Relaxed surfaces of AlP (P63mc)

Miller indices refer to the conventional cell with roughly a = 3.9 Å, c = 6.3 Å. A slab's termination, or an adsorbate's site, needn't be the most stable one. Unless it was free, the lattice is the bulk crystal's, which may come from another functional.

A (21-30) slab (18 Al and 18 P atoms), relaxed in r2SCAN+rVV10:
36
Lattice="6.3389 0 0 0 10.2022 0 0 0 24.4383" pbc="T T F"
P 2.385 8.09 6.789
P 5.54 5.706 7.246
Al 0.23 7.741 7.464
Al 3.37 6.265 7.756
P 2.412 1.527 8.002
Al 3.044 9.532 8.543
P 5.471 9.465 8.629
Al 0.271 1.295 8.675
Al 6.278 5.104 9.395
P 2.331 5.073 9.482
Al 3.098 2.835 9.814
P 5.491 2.916 9.908
P 2.327 8.744 10.705
Al 6.282 8.733 10.782
P 5.491 6.533 11.144
Al 3.107 6.553 11.182
P 2.325 2.186 11.981
Al 6.282 2.2 12.041
Al 3.112 10.188 12.397
P 5.495 0.001 12.457
Al 6.276 5.836 13.256
P 2.322 5.856 13.294
P 5.496 3.644 13.733
Al 3.112 3.655 13.656
P 2.321 9.472 14.53
Al 6.268 9.553 14.624
Al 3.109 7.285 15.043
P 5.5 7.316 14.956
Al 3.44 0.892 15.764
P 2.301 2.923 15.809
Al 6.214 2.857 15.895
P 5.581 0.659 16.436
Al 0.201 6.124 16.682
Al 3.399 4.647 16.974
P 2.371 6.683 17.192
P 5.554 4.299 17.649

A (10-10) slab (14 Al and 14 P atoms), relaxed in r2SCAN+rVV10 with the first 8 atoms held:
28
Lattice="3.8561 0 0 0 6.3389 0 0 0 35.0699" pbc="T T F"
Al 0 3.169 14.752
P 0 5.543 14.752
Al 0 0 16.978
P 0 2.374 16.978
Al 1.928 3.169 18.092
P 1.928 5.543 18.092
Al 1.928 0 20.318
P 1.928 2.374 20.318
P 1.928 2.506 6.765
Al 1.928 0.369 7.45
Al 0 3.108 7.973
P 0 5.538 8.062
Al 0 0.02 10.325
P 0 2.395 10.269
Al 1.928 3.16 11.397
P 1.928 5.543 11.417
Al 1.928 0.007 13.644
P 1.928 2.38 13.635
Al 0 3.176 21.425
P 0 5.549 21.435
P 0 2.373 23.653
Al 0 6.33 23.673
Al 1.928 3.19 24.745
P 1.928 5.564 24.801
P 1.928 2.369 27.008
Al 1.928 6.277 27.097
Al 0 3.538 27.62
P 0 5.676 28.305

A (11-20) slab (20 Al and 20 P atoms), relaxed in r2SCAN+rVV10 with the first 16 atoms held:
40
Lattice="6.3389 0 0 0 6.6789 0 0 0 31.2723" pbc="T T F"
Al 0 1.113 12.744
P 2.374 1.113 12.744
Al 3.169 5.566 12.744
P 5.543 5.566 12.744
Al 3.169 2.226 14.672
P 5.543 2.226 14.672
Al 0 4.453 14.672
P 2.374 4.453 14.672
Al 0 1.113 16.6
P 2.374 1.113 16.6
Al 3.169 5.566 16.6
P 5.543 5.566 16.6
Al 3.169 2.226 18.528
P 5.543 2.226 18.528
Al 0 4.453 18.528
P 2.374 4.453 18.528
P 5.6 2.123 6.791
P 2.43 4.555 6.791
Al 3.428 2.577 7.38
Al 0.258 4.102 7.38
Al 6.326 1.138 8.803
Al 3.156 5.541 8.803
P 2.382 1.11 8.875
P 5.551 5.569 8.875
Al 3.175 2.228 10.826
P 5.556 2.212 10.798
Al 0.005 4.451 10.826
P 2.387 4.467 10.798
Al 0.005 1.111 20.447
Al 3.175 5.567 20.447
P 2.387 1.127 20.475
P 5.556 5.552 20.475
P 5.551 2.23 22.398
P 2.382 4.449 22.398
Al 3.156 2.201 22.469
Al 6.326 4.478 22.469
Al 0.258 0.763 23.892
Al 3.428 5.916 23.892
P 2.43 1.216 24.481
P 5.6 5.463 24.481
